Relaxed structures: Pm-3n V3Sn(110) on P31c Si3N4(10-10)

4 cells of V3Sn(110) on 3 of Si3N4(10-10), with [001] along [1-213]; the film is strained by −1.3% and −3.8% in the plane and +3.2% along its normal. The learned potential PET-MAD placed the film on the substrate, for up to three pairs of terminations. DFT then relaxed up to 6 Å on each side of the interface, with the rest of the substrate held and the rest of the film rigid, and the same atoms of each slab alone.

The interface (144 N, 108 Si, 32 Sn and 96 V atoms), relaxed in r2SCAN+rVV10:
380
Lattice="5.6136 7.7442 0 -11.2272 7.7442 0 0 0 48" pbc="T T F"
Si -0.043 0.753 7.367
Si -5.657 8.497 7.367
Si -0.043 8.497 7.367
N -9.63 8.797 7.509
N -4.016 8.797 7.509
N 1.598 8.797 7.509
N -3.425 3.832 7.644
N 2.188 3.832 7.644
N -3.425 11.576 7.644
N -1.338 1.631 7.839
N -6.952 9.376 7.839
N -1.338 9.376 7.839
N -5.534 6.882 7.859
N 0.08 6.882 7.859
N -5.534 14.626 7.859
Si -2.974 2.337 7.991
Si -8.588 10.081 7.991
Si -2.974 10.081 7.991
N -8.276 6.314 8.216
N -2.663 6.314 8.216
N 2.951 6.314 8.216
Si -9.547 7.311 8.47
Si -3.933 7.311 8.47
Si 1.681 7.311 8.47
Si -2.955 4.718 8.959
Si 2.659 4.718 8.959
Si -6.773 6.425 8.978
Si -1.159 6.425 8.978
Si 4.455 6.425 8.978
Si -2.955 12.462 8.959
Si -1.208 1.581 9.658
N -6.881 4.861 9.655
N -1.267 4.861 9.655
Si -6.821 9.325 9.658
Si -1.208 9.325 9.658
N -6.881 12.605 9.655
N -2.721 2.305 9.808
N -8.334 10.049 9.808
N -2.721 10.049 9.808
N 0.167 2.429 10.146
N -9.642 7.73 10.139
N -4.028 7.73 10.139
N 1.585 7.73 10.139
N -5.447 10.174 10.146
N 0.167 10.174 10.146
N -6.766 7.704 10.153
N -1.152 7.704 10.153
N 4.462 7.704 10.153
N -4.146 4.974 10.273
N 1.467 4.974 10.273
N -4.146 12.718 10.273
Si -5.645 4.106 10.584
Si -0.031 4.106 10.584
Si -5.645 11.85 10.584
Si -9.627 9.355 10.67
Si -4.014 9.355 10.67
Si 1.6 9.356 10.67
Si -3.997 6.413 11.223
Si 1.617 6.413 11.223
Si -3.997 14.157 11.223
Si -6.785 7.4 11.825
Si -1.172 7.4 11.825
Si 4.442 7.4 11.825
N -8.209 6.502 12.221
N -5.39 6.506 12.244
N -2.595 6.502 12.221
N 0.223 6.506 12.244
N 3.018 6.502 12.221
N -5.39 14.25 12.244
N -0.316 3.872 12.316
N -5.929 11.616 12.316
N -0.316 11.616 12.316
N -9.697 9.431 12.392
N -4.083 9.431 12.392
N 1.53 9.431 12.392
N -1.277 1.158 12.697
N -6.89 8.902 12.697
N -1.277 8.902 12.697
Si -0.001 2.301 12.967
Si -5.615 10.045 12.967
Si -0.001 10.045 12.967
Si -5.615 5.221 13.351
Si -0.001 5.221 13.351
Si -5.615 12.966 13.351
Si -8.422 9.093 13.517
Si -2.808 9.093 13.517
Si 2.806 9.093 13.517
Si -8.422 6.173 13.901
Si -2.808 6.173 13.901
Si 2.806 6.173 13.901
N -4.083 5.03 14.171
N 1.53 5.03 14.171
N -4.083 12.774 14.171
N -6.89 5.559 14.476
N -1.277 5.559 14.476
N -6.89 13.303 14.476
N -8.736 7.744 14.552
N -3.123 7.744 14.552
N 2.491 7.744 14.552
N -2.589 2.628 14.675
N 0.218 2.664 14.654
N -8.203 10.372 14.675
N -5.396 10.409 14.654
N -2.589 10.372 14.675
N 0.218 10.409 14.654
Si -3.973 3.558 15.088
Si 1.64 3.558 15.088
Si -3.973 11.303 15.088
Si -1.166 2.557 15.666
Si -6.78 10.301 15.666
Si -1.166 10.301 15.666
Si -6.78 5.501 16.209
Si -1.166 5.501 16.209
Si -8.422 7.966 16.238
Si -2.808 7.966 16.238
Si 2.806 7.966 16.238
Si -6.78 13.245 16.209
N -1.277 1.028 16.482
N -6.89 8.772 16.482
N -1.277 8.772 16.482
N -3.97 3.872 16.787
N -1.163 3.872 16.787
N 1.644 3.872 16.787
N -8.203 6.324 16.767
N -5.396 6.324 16.808
N -2.589 6.324 16.767
N 0.218 6.324 16.808
N 3.025 6.324 16.767
N -6.777 11.616 16.787
N -3.97 11.616 16.787
N -1.163 11.616 16.787
N -5.396 14.068 16.808
N -9.697 8.772 17.093
N -4.083 8.772 17.093
N 1.53 8.772 17.093
Si -0.001 0.222 17.337
Si -5.615 7.966 17.337
Si -0.001 7.966 17.337
Si -3.973 5.501 17.366
Si 1.64 5.501 17.366
Si -3.973 13.245 17.366
Si 1.64 2.557 17.909
Si -3.973 10.301 17.909
Si 1.64 10.301 17.909
Si -1.166 3.558 18.487
Si -6.78 11.303 18.487
Si -1.166 11.303 18.487
N 0.218 2.628 18.9
N -2.589 2.664 18.921
N -8.203 10.409 18.921
N -5.396 10.372 18.9
N -2.589 10.409 18.921
N 0.218 10.372 18.9
N -5.929 7.744 19.023
N -0.316 7.744 19.023
N 5.298 7.744 19.023
N -4.083 5.559 19.098
N 1.53 5.559 19.098
N -4.083 13.303 19.098
N -6.89 5.03 19.403
N -1.277 5.03 19.403
N -6.89 12.774 19.403
Si -5.615 6.173 19.674
Si -0.001 6.173 19.674
Si -5.615 13.917 19.674
Si -0.001 1.349 20.058
Si -5.615 9.093 20.058
Si -0.001 9.093 20.058
Si -2.808 5.221 20.224
Si 2.806 5.221 20.224
Si -2.808 12.966 20.224
Si -2.808 2.301 20.608
Si -8.422 10.045 20.608
Si -2.808 10.045 20.608
N -9.697 8.902 20.878
N -4.083 8.902 20.878
N 1.53 8.902 20.878
N -1.27 1.71 21.178
N -6.902 9.435 21.165
N -1.286 9.406 21.191
N -3.114 3.881 21.274
N 2.493 3.878 21.276
N -5.372 6.525 21.341
N -3.126 11.615 21.254
N -8.204 6.518 21.355
N -2.557 6.492 21.392
N 0.214 6.535 21.378
N 3.033 6.492 21.385
N -5.381 14.263 21.364
Si -9.582 7.436 21.818
Si -3.949 7.413 21.771
Si 1.647 7.426 21.785
Si -6.771 6.447 22.317
Si -1.154 6.45 22.436
Si 4.461 6.433 22.369
Si -1.152 1.676 22.909
Si -6.786 9.392 22.888
Si -1.162 9.371 22.932
Si -2.785 11.854 22.926
Si -2.809 4.118 22.967
Si 2.786 4.108 22.969
N -6.88 4.929 23.122
N -1.285 4.931 23.283
N -6.885 12.651 23.252
N -6.752 7.758 23.421
N 4.493 7.778 23.433
N -5.351 10.196 23.373
N 0.219 10.248 23.438
N -2.587 2.474 23.475
N -3.918 7.704 23.455
N -9.555 7.755 23.53
N 1.67 7.762 23.466
N -8.205 10.211 23.501
N -2.579 10.213 23.484
N 0.207 2.513 23.556
N -1.141 7.76 23.596
N -4.042 12.679 23.778
N -4.078 4.902 23.872
N 1.535 4.929 23.896
Si -5.644 4.128 24.013
Si -3.975 9.329 23.973
Si 1.609 9.396 23.999
Si -5.52 11.806 23.979
Si -9.61 9.388 24.105
Si -0.018 4.133 24.185
Si -3.893 6.446 24.673
Si 1.683 6.505 24.655
Si -3.941 14.174 24.691
Si -6.767 7.41 25.096
Si 4.515 7.509 25.124
Si -1.168 7.46 25.36
N -8.1 6.454 25.638
N 3.12 6.588 25.608
N -5.295 6.689 25.646
N -0.584 11.725 25.639
N -5.371 14.309 25.649
N -4.085 9.289 25.702
N 1.452 9.468 25.72
N -5.713 11.479 25.662
N -2.611 6.616 25.827
N 0.377 6.724 25.765
N -9.719 9.521 25.848
N -0.313 3.982 25.905
N -1.303 1.222 26.019
N -7.022 8.92 25.969
V -7.121 12.679 26.192
N -1.21 9.001 26.326
Si -5.624 9.887 26.454
Si 0.066 10.34 26.488
Si -0.018 2.348 26.576
Si 2.842 9.653 26.819
Si -2.799 9.892 26.779
Si -8.284 10.025 26.803
V -2.173 12.615 26.917
V -5.465 5.22 27.08
V 0.914 5.323 27.204
V -4.417 7.781 27.224
V -1.641 4.123 27.428
V 0.907 7.944 27.367
V -4.863 11.964 27.448
V 3.471 7.232 27.536
V -7.827 7.492 27.463
V -5.193 14.056 27.671
V -2.955 6.143 27.83
V -7.464 12.111 28.246
V -1.657 8.281 28.345
V -9.89 8.629 28.274
V -4.35 3.436 28.479
V -0.491 2.772 29.018
V -0.349 5.831 28.985
V -6.05 6.676 28.976
V -5.705 9.678 28.951
V -3.367 10.527 29.067
V -3.11 13.494 29.057
V 2.743 9.52 29.212
V 2.202 6.657 29.302
Sn -1.064 11.853 29.764
Sn 1.658 4.11 29.91
Sn 4.714 7.905 29.912
Sn -3.839 7.954 29.947
Sn -7.938 8.287 30.025
Sn 0.384 8.412 30.015
Sn -5.293 12.188 30.049
Sn -2.393 4.395 30.059
V 1.009 1.77 31.019
V -4.682 5.58 30.973
V 3.675 5.642 31.009
V -1.599 6.806 30.998
V -1.883 9.543 30.977
V -7.253 10.644 31.025
V -4.337 14.51 31.026
V 1.159 10.718 31.07
V -7.315 6.146 31.73
V -4.525 10.062 31.72
V -3.093 11.995 31.725
V -1.703 2.268 31.77
V -0.316 4.244 31.786
V 1.08 6.226 31.751
V -5.897 8.12 31.765
V 2.513 8.135 31.763
V 2.475 3.761 32.6
V -3.147 7.625 32.623
V 5.276 7.619 32.626
V -8.72 8.621 32.641
V -0.376 11.52 32.63
V -3.112 4.76 32.675
V -0.318 8.641 32.664
V -5.921 12.502 32.676
Sn 0.384 2.317 33.593
Sn -5.229 6.189 33.593
Sn -1.017 6.189 33.598
Sn 3.191 6.189 33.593
Sn -6.63 10.061 33.598
Sn -2.422 10.061 33.593
Sn 1.79 10.061 33.598
Sn -3.823 13.933 33.598
V -1.736 3.765 34.554
V 1.109 4.737 34.552
V -7.35 7.637 34.554
V 1.071 7.637 34.554
V -4.504 8.609 34.552
V 3.916 8.609 34.552
V -4.543 11.509 34.554
V -1.697 12.482 34.552
V -4.532 4.256 35.414
V -3.125 6.191 35.369
V -10.146 8.128 35.414
V -1.725 8.128 35.414
V -8.739 10.063 35.369
V -0.318 10.063 35.369
V -7.339 12 35.414
V -5.932 13.935 35.369
V -0.299 2.807 36.234
V -0.338 5.697 36.235
V -5.912 6.679 36.234
V 2.508 6.679 36.234
V -5.952 9.569 36.235
V 2.468 9.569 36.235
V -3.106 10.551 36.234
V -3.145 13.441 36.235
Sn -2.428 4.251 37.151
Sn 1.79 4.253 37.152
Sn -8.042 8.123 37.151
Sn -3.824 8.125 37.152
Sn 0.378 8.123 37.151
Sn 4.596 8.125 37.152
Sn -5.235 11.995 37.151
Sn -1.017 11.998 37.152
V 1.113 1.8 38.164
V -4.5 5.672 38.164
V 3.92 5.672 38.164
V -1.751 6.705 38.161
V -1.694 9.544 38.164
V -7.365 10.577 38.161
V 1.056 10.577 38.161
V -4.558 14.449 38.161
V -1.727 2.32 38.93
V -0.318 4.255 38.87
V -7.34 6.191 38.93
V 1.08 6.191 38.93
V -5.932 8.127 38.87
V 2.489 8.127 38.87
V -4.533 10.064 38.93
V -3.125 11.999 38.87
V 2.432 3.81 39.777
V -3.067 4.697 39.781
V -3.182 7.682 39.777
V 5.239 7.682 39.777
V -8.68 8.569 39.781
V -0.26 8.569 39.781
V -0.375 11.554 39.777
V -5.873 12.441 39.781
Sn 0.373 2.344 40.799
Sn -5.241 6.216 40.799
Sn -1.011 6.165 40.801
Sn 3.179 6.216 40.799
Sn -6.624 10.037 40.801
Sn 1.796 10.037 40.801
Sn -2.434 10.088 40.799
Sn -3.817 13.909 40.801

The strained slab of Pm-3n V3Sn(110) alone (32 Sn and 96 V atoms), relaxed in r2SCAN+rVV10:
128
Lattice="5.6136 7.7442 0 -11.2272 7.7442 0 0 0 26.88" pbc="T T F"
V -1.988 4.212 6.74
V 1.013 4.981 6.737
V -7.601 8.089 6.741
V 0.82 8.084 6.741
V -4.601 8.851 6.737
V 3.818 8.852 6.737
V -4.794 11.952 6.74
V -1.793 12.726 6.738
V -4.693 4.607 7.649
V -3.277 6.545 7.616
V -10.306 8.481 7.649
V -1.886 8.479 7.649
V -8.894 10.414 7.617
V -0.474 10.415 7.617
V -7.499 12.351 7.648
V -6.084 14.289 7.616
V -0.478 3.132 8.022
V -0.489 6.074 8.032
V -6.092 7.004 8.021
V 2.329 7.004 8.021
V -6.102 9.947 8.033
V 2.318 9.947 8.032
V -3.284 10.877 8.023
V -3.295 13.819 8.031
Sn -2.51 4.565 9.326
Sn 1.545 4.639 9.323
Sn -8.123 8.436 9.327
Sn 0.298 8.436 9.326
Sn -4.068 8.512 9.324
Sn 4.352 8.512 9.323
Sn -5.316 12.309 9.326
Sn -1.261 12.384 9.324
V 0.947 2.131 10.24
V -4.667 6.003 10.24
V 3.753 6.003 10.239
V -1.907 7.071 10.242
V -1.86 9.875 10.239
V -7.52 10.944 10.242
V 0.9 10.943 10.242
V -4.713 14.815 10.242
V -0.482 4.607 11.124
V -6.095 8.479 11.124
V 2.325 8.48 11.124
V -3.289 12.351 11.124
V -1.887 2.665 11.157
V -7.501 6.537 11.157
V 0.92 6.536 11.157
V -4.694 10.409 11.156
V 2.306 4.112 11.906
V -3.272 5.101 11.908
V -3.307 7.984 11.906
V 5.113 7.984 11.906
V -8.885 8.973 11.908
V -0.465 8.973 11.908
V -0.5 11.856 11.906
V -6.078 12.845 11.907
Sn 0.218 2.67 12.875
Sn -5.396 6.542 12.875
Sn -1.183 6.542 12.88
Sn 3.025 6.542 12.875
Sn -6.797 10.414 12.88
Sn -2.589 10.414 12.875
Sn 1.624 10.414 12.88
Sn -3.99 14.286 12.88
V -1.903 4.118 13.837
V 0.943 5.09 13.835
V -7.516 7.99 13.837
V 0.904 7.99 13.837
V -4.67 8.963 13.835
V 3.75 8.963 13.835
V -4.709 11.862 13.837
V -1.864 12.835 13.835
V -4.699 4.609 14.697
V -3.291 6.544 14.651
V -10.312 8.481 14.697
V -1.892 8.481 14.697
V -8.905 10.416 14.651
V -0.484 10.416 14.651
V -7.505 12.354 14.697
V -6.098 14.288 14.651
V -0.465 3.16 15.516
V -0.505 6.05 15.518
V -6.079 7.032 15.516
V 2.342 7.032 15.516
V -6.118 9.922 15.518
V 2.302 9.922 15.518
V -3.272 10.904 15.516
V -3.312 13.794 15.518
Sn -2.595 4.604 16.433
Sn 1.623 4.606 16.435
Sn -8.208 8.476 16.433
Sn -3.99 8.479 16.435
Sn 0.212 8.476 16.433
Sn 4.43 8.479 16.435
Sn -5.401 12.349 16.433
Sn -1.183 12.351 16.435
V 0.947 2.153 17.446
V -4.667 6.025 17.446
V 3.754 6.025 17.446
V -1.917 7.058 17.444
V -1.86 9.897 17.446
V -7.531 10.93 17.444
V 0.889 10.93 17.444
V -4.724 14.802 17.444
V -1.893 2.673 18.213
V -0.485 4.608 18.153
V -7.506 6.545 18.213
V 0.914 6.545 18.213
V -6.098 8.48 18.153
V 2.322 8.48 18.153
V -4.699 10.417 18.213
V -3.291 12.352 18.153
V 2.266 4.163 19.06
V -3.233 5.05 19.064
V -3.348 8.035 19.06
V 5.072 8.035 19.06
V -8.846 8.922 19.064
V -0.426 8.922 19.064
V -0.541 11.907 19.06
V -6.04 12.794 19.064
Sn 0.206 2.697 20.082
Sn -1.177 6.518 20.083
Sn -5.407 6.569 20.082
Sn 3.013 6.569 20.082
Sn -6.791 10.39 20.083
Sn -2.601 10.441 20.082
Sn 1.63 10.39 20.083
Sn -3.984 14.262 20.083

The interface (144 N, 108 Si, 32 Sn and 96 V atoms), relaxed in r2SCAN+rVV10:
380
Lattice="5.6136 7.7442 0 -11.2272 7.7442 0 0 0 48" pbc="T T F"
N -4.771 6.242 6.922
N 0.843 6.242 6.922
N -4.771 13.986 6.922
N -9.709 9.035 7.105
N -4.096 9.035 7.105
N 1.518 9.035 7.105
N -2.829 3.973 7.503
N 2.784 3.973 7.503
N -2.829 11.717 7.503
Si -10.549 7.752 7.613
Si -4.936 7.752 7.613
Si 0.678 7.752 7.613
Si -3.775 5.329 7.805
Si 1.839 5.329 7.805
Si -3.774 13.073 7.805
Si 1.753 2.566 8.114
Si -3.86 10.31 8.114
Si 1.753 10.31 8.114
Si -1.454 3.574 8.772
Si -7.068 11.318 8.772
Si -1.454 11.318 8.772
N 0.137 2.799 9.01
N -5.476 10.543 9.01
N 0.137 10.543 9.01
N -5.782 7.744 9.155
N -0.168 7.744 9.155
N 5.445 7.744 9.155
N -2.599 2.407 9.312
N -8.212 10.151 9.312
N -2.599 10.151 9.312
N -4.07 5.553 9.479
N 1.544 5.553 9.479
N -4.07 13.297 9.479
N -6.954 5.07 9.677
N -1.34 5.07 9.677
N -6.954 12.814 9.677
Si -5.631 6.179 9.932
Si -0.017 6.179 9.932
Si -5.631 13.924 9.932
Si -0.034 1.431 10.2
Si -5.647 9.175 10.2
Si -0.034 9.175 10.2
Si -2.817 5.232 10.595
Si 2.796 5.232 10.595
Si -2.817 12.976 10.595
Si -2.828 2.238 10.962
Si -8.442 9.982 10.962
Si -2.828 9.982 10.962
N -9.785 8.925 11.174
N -4.171 8.925 11.174
N 1.443 8.925 11.174
N -1.266 1.651 11.461
N -6.88 9.395 11.461
N -1.266 9.395 11.461
N -3.12 3.848 11.566
N 2.494 3.848 11.566
N -5.433 6.541 11.62
N 0.181 6.541 11.62
N -3.12 11.592 11.566
N -5.433 14.285 11.62
N -8.233 6.516 11.715
N -2.62 6.516 11.715
N 2.994 6.516 11.715
Si -9.64 7.454 12.077
Si -4.027 7.454 12.077
Si 1.587 7.454 12.077
Si -6.78 6.429 12.662
Si -1.166 6.429 12.662
Si 4.447 6.429 12.662
Si -1.166 1.629 13.205
Si -2.808 4.094 13.234
Si 2.806 4.094 13.234
Si -6.78 9.373 13.205
Si -1.166 9.373 13.205
Si -2.808 11.838 13.234
N -6.89 4.9 13.478
N -1.277 4.9 13.478
N -6.89 12.644 13.478
N -2.589 2.452 13.762
N 0.218 2.452 13.804
N -9.584 7.744 13.783
N -6.777 7.744 13.783
N -3.97 7.744 13.783
N -1.163 7.744 13.783
N 1.644 7.744 13.783
N 4.45 7.744 13.783
N -8.203 10.196 13.762
N -5.396 10.196 13.804
N -2.589 10.196 13.762
N 0.218 10.196 13.804
N -4.083 4.9 14.088
N 1.53 4.9 14.088
N -4.083 12.644 14.088
Si -5.615 4.094 14.333
Si -0.001 4.094 14.333
Si -5.615 11.838 14.333
Si -9.587 9.373 14.361
Si -3.973 9.373 14.361
Si 1.64 9.373 14.361
Si -3.973 6.429 14.905
Si 1.64 6.429 14.905
Si -3.973 14.173 14.905
Si -6.78 7.431 15.483
Si -1.166 7.431 15.483
Si 4.447 7.431 15.483
N -8.203 6.536 15.917
N -5.396 6.5 15.896
N -2.589 6.536 15.917
N 0.218 6.5 15.896
N 3.024 6.536 15.917
N -5.396 14.244 15.896
N -0.316 3.872 16.019
N -5.929 11.616 16.019
N -0.316 11.616 16.019
N -9.697 9.431 16.094
N -4.083 9.431 16.094
N 1.53 9.431 16.094
N -1.277 1.158 16.399
N -6.89 8.902 16.399
N -1.277 8.902 16.399
Si -0.001 2.301 16.67
Si -5.615 10.045 16.67
Si -0.001 10.045 16.67
Si -5.615 5.221 17.054
Si -0.001 5.221 17.054
Si -5.615 12.966 17.054
Si -8.422 9.093 17.219
Si -2.808 9.093 17.219
Si 2.806 9.093 17.219
Si -8.422 6.173 17.603
Si -2.808 6.173 17.603
Si 2.806 6.173 17.603
N -4.083 5.03 17.874
N 1.53 5.03 17.874
N -4.083 12.774 17.874
N -6.89 5.559 18.179
N -1.277 5.559 18.179
N -6.89 13.303 18.179
N -8.736 7.744 18.254
N -3.123 7.744 18.254
N 2.491 7.744 18.254
N -2.589 2.628 18.377
N 0.218 2.664 18.356
N -8.203 10.372 18.377
N -5.396 10.409 18.356
N -2.589 10.372 18.377
N 0.218 10.409 18.356
Si -3.973 3.558 18.79
Si 1.64 3.558 18.79
Si -3.973 11.303 18.79
Si -1.166 2.557 19.369
Si -6.78 10.301 19.369
Si -1.166 10.301 19.369
Si -6.78 5.501 19.912
Si -1.166 5.501 19.912
Si -8.422 7.966 19.94
Si -2.808 7.966 19.94
Si 2.806 7.966 19.94
Si -6.78 13.245 19.912
N -1.277 1.028 20.185
N -6.89 8.772 20.185
N -1.277 8.772 20.185
N -3.97 3.872 20.49
N -1.163 3.872 20.49
N 1.644 3.872 20.49
N -8.203 6.324 20.469
N -5.396 6.324 20.511
N -2.589 6.324 20.469
N 0.218 6.324 20.511
N 3.025 6.324 20.469
N -6.777 11.616 20.49
N -3.97 11.616 20.49
N -1.163 11.616 20.49
N -5.396 14.068 20.511
N -9.697 8.772 20.795
N -4.083 8.772 20.795
N 1.53 8.772 20.795
Si -0.001 0.222 21.04
Si -5.615 7.966 21.04
Si -0.001 7.966 21.04
Si -3.973 5.501 21.068
Si 1.64 5.501 21.068
Si -3.973 13.245 21.068
Si 1.644 2.555 21.607
Si -3.955 10.299 21.601
Si 1.646 10.307 21.608
Si -1.154 3.558 22.191
Si -6.771 11.283 22.188
Si -1.17 11.327 22.197
N 0.223 2.616 22.606
N -2.584 2.682 22.633
N -8.198 10.383 22.608
N -5.363 10.38 22.578
N -2.563 10.376 22.61
N 0.223 10.396 22.59
N 5.324 7.724 22.749
N -0.303 7.755 22.697
N -4.131 5.532 22.808
N 1.515 5.539 22.76
N -5.935 7.768 22.756
N -4.095 13.279 22.839
N -1.302 5.029 23.109
N -6.922 5.055 23.122
N -6.897 12.74 23.111
Si 0.002 6.171 23.295
Si -5.646 6.191 23.422
Si -5.631 13.895 23.44
Si 0.033 9.101 23.713
Si 0.048 1.33 23.77
Si -5.59 9.139 23.768
Si -2.863 5.189 23.932
Si 2.786 5.235 23.887
Si -2.828 12.975 23.991
Si -2.769 2.322 24.316
Si -8.425 10.049 24.303
Si -2.761 9.964 24.283
N -9.66 8.861 24.613
N -4.077 8.897 24.61
N 1.548 8.967 24.57
N -1.227 9.345 24.846
N -1.251 1.672 24.899
N 2.34 3.884 24.893
N 0.269 6.58 24.945
N 3.062 6.594 24.888
N -6.79 9.751 24.868
N -3.149 3.844 25.034
N -2.642 6.523 25.002
N -2.983 11.537 24.974
N -5.481 6.523 25.135
N -8.304 6.46 25.229
N -5.472 14.195 25.178
Si 1.674 7.472 25.463
Si -4.016 7.43 25.632
Si -1.147 6.32 25.802
Si -9.703 7.452 25.77
Si -6.871 6.334 26.188
Si 4.256 6.283 26.154
Si -6.274 10.789 26.254
N -1.064 4.747 26.479
Si -0.887 9.097 26.535
Si -0.971 1.489 26.603
Si 2.109 4.012 26.604
Si -2.665 11.57 26.672
Si -2.756 4.106 26.755
N -6.894 4.807 27.088
N 3.002 5.42 27.204
N -1.21 7.443 27.159
N -2.317 9.879 27.229
N -7.845 10.619 27.194
N 4.206 7.688 27.316
V -4.93 12.602 27.426
N -2.241 2.501 27.474
N -6.881 7.496 27.459
V 1.369 9.494 27.517
V -0.162 3.4 27.733
V -4.267 10.04 27.831
V 2.018 6.986 27.911
V -5.035 7.402 27.984
V -1.219 5.74 28.148
V -6.774 9.31 28.087
V -10.57 8.066 28.253
V -5.565 4.159 28.385
V -2.578 8.028 28.503
V -9.271 10.05 28.539
V -6.635 13.942 28.659
V -3.632 5.481 28.778
V -1.025 10.121 28.811
V -7.868 11.97 28.852
V 3.227 8.66 28.994
V -7.992 7.475 29.128
V -2.44 12.486 29.104
V 0.278 7.675 29.334
V -2.246 3.691 29.37
V 0.422 4.793 29.611
V -5.315 11.378 29.557
V -5.246 8.681 29.866
Sn -4.495 13.856 30.24
Sn -0.162 2.204 30.289
Sn -5.919 6.098 30.349
Sn 1.2 10.062 30.295
Sn 2.507 6.291 30.473
Sn -3.11 10.075 30.468
Sn -1.714 6.217 30.619
Sn -7.436 9.974 30.602
V 4.671 7.612 31.339
V -0.915 8.699 31.331
V -1.007 11.464 31.318
V 1.79 3.796 31.398
V -3.807 4.682 31.418
V -3.858 7.552 31.422
V -9.42 8.428 31.366
V -6.612 12.486 31.365
V -2.337 2.297 32.099
V -8.044 6.157 32.11
V -0.961 4.143 32.195
V 0.445 6.17 32.23
V 1.814 8.191 32.247
V -5.204 10.042 32.218
V -3.821 12.014 32.221
V -6.601 8.02 32.267
V 0.401 1.807 32.997
V -5.222 5.689 33.012
V 0.441 10.525 32.969
V -5.171 14.403 32.977
V 3.203 5.684 33.055
V -2.393 6.684 33.14
V -2.412 9.543 33.069
V -8.008 10.55 33.139
Sn -3.093 4.235 33.993
Sn 1.115 4.235 33.988
Sn -8.706 8.107 33.993
Sn -4.498 8.107 33.988
Sn -0.286 8.107 33.993
Sn 3.922 8.107 33.988
Sn -5.899 11.979 33.993
Sn -1.692 11.979 33.988
V -0.967 2.784 34.948
V -1.005 5.683 34.95
V -6.58 6.656 34.948
V 1.84 6.656 34.948
V -6.619 9.555 34.95
V 1.802 9.555 34.95
V -3.773 10.528 34.948
V -3.812 13.427 34.95
V -5.201 4.237 35.764
V -3.801 6.175 35.81
V -10.814 8.109 35.764
V -2.394 8.109 35.764
V -9.415 10.047 35.81
V -0.994 10.047 35.81
V -8.008 11.982 35.764
V -6.608 13.919 35.81
V -2.415 3.743 36.63
V 0.432 4.725 36.629
V -8.028 7.615 36.63
V 0.392 7.615 36.63
V -5.182 8.597 36.629
V 3.239 8.597 36.629
V -5.221 11.487 36.63
V -2.375 12.469 36.629
Sn -0.286 2.3 37.548
Sn -5.9 6.172 37.548
Sn -1.698 6.17 37.546
Sn 2.521 6.172 37.548
Sn -7.311 10.042 37.546
Sn -3.093 10.044 37.548
Sn 1.109 10.042 37.546
Sn -4.504 13.914 37.546
V 1.844 3.718 38.559
V -3.827 4.751 38.556
V -3.77 7.59 38.559
V 4.651 7.59 38.559
V -9.441 8.623 38.556
V -1.02 8.623 38.556
V -0.963 11.462 38.559
V -6.634 12.495 38.556
V -2.394 2.301 39.266
V -0.996 4.238 39.325
V -8.008 6.173 39.266
V 0.413 6.173 39.266
V -6.609 8.11 39.325
V 1.811 8.11 39.325
V -5.201 10.045 39.266
V -3.802 11.982 39.325
V 0.356 1.856 40.173
V -5.258 5.728 40.173
V 3.163 5.728 40.173
V -2.336 6.615 40.177
V -2.451 9.6 40.173
V -7.949 10.487 40.177
V 0.471 10.487 40.177
V -5.142 14.359 40.177
Sn -3.087 4.211 41.196
Sn 1.103 4.262 41.195
Sn -8.7 8.083 41.196
Sn -4.51 8.134 41.195
Sn -0.28 8.083 41.196
Sn 3.91 8.135 41.195
Sn -5.893 11.955 41.196
Sn -1.703 12.007 41.195
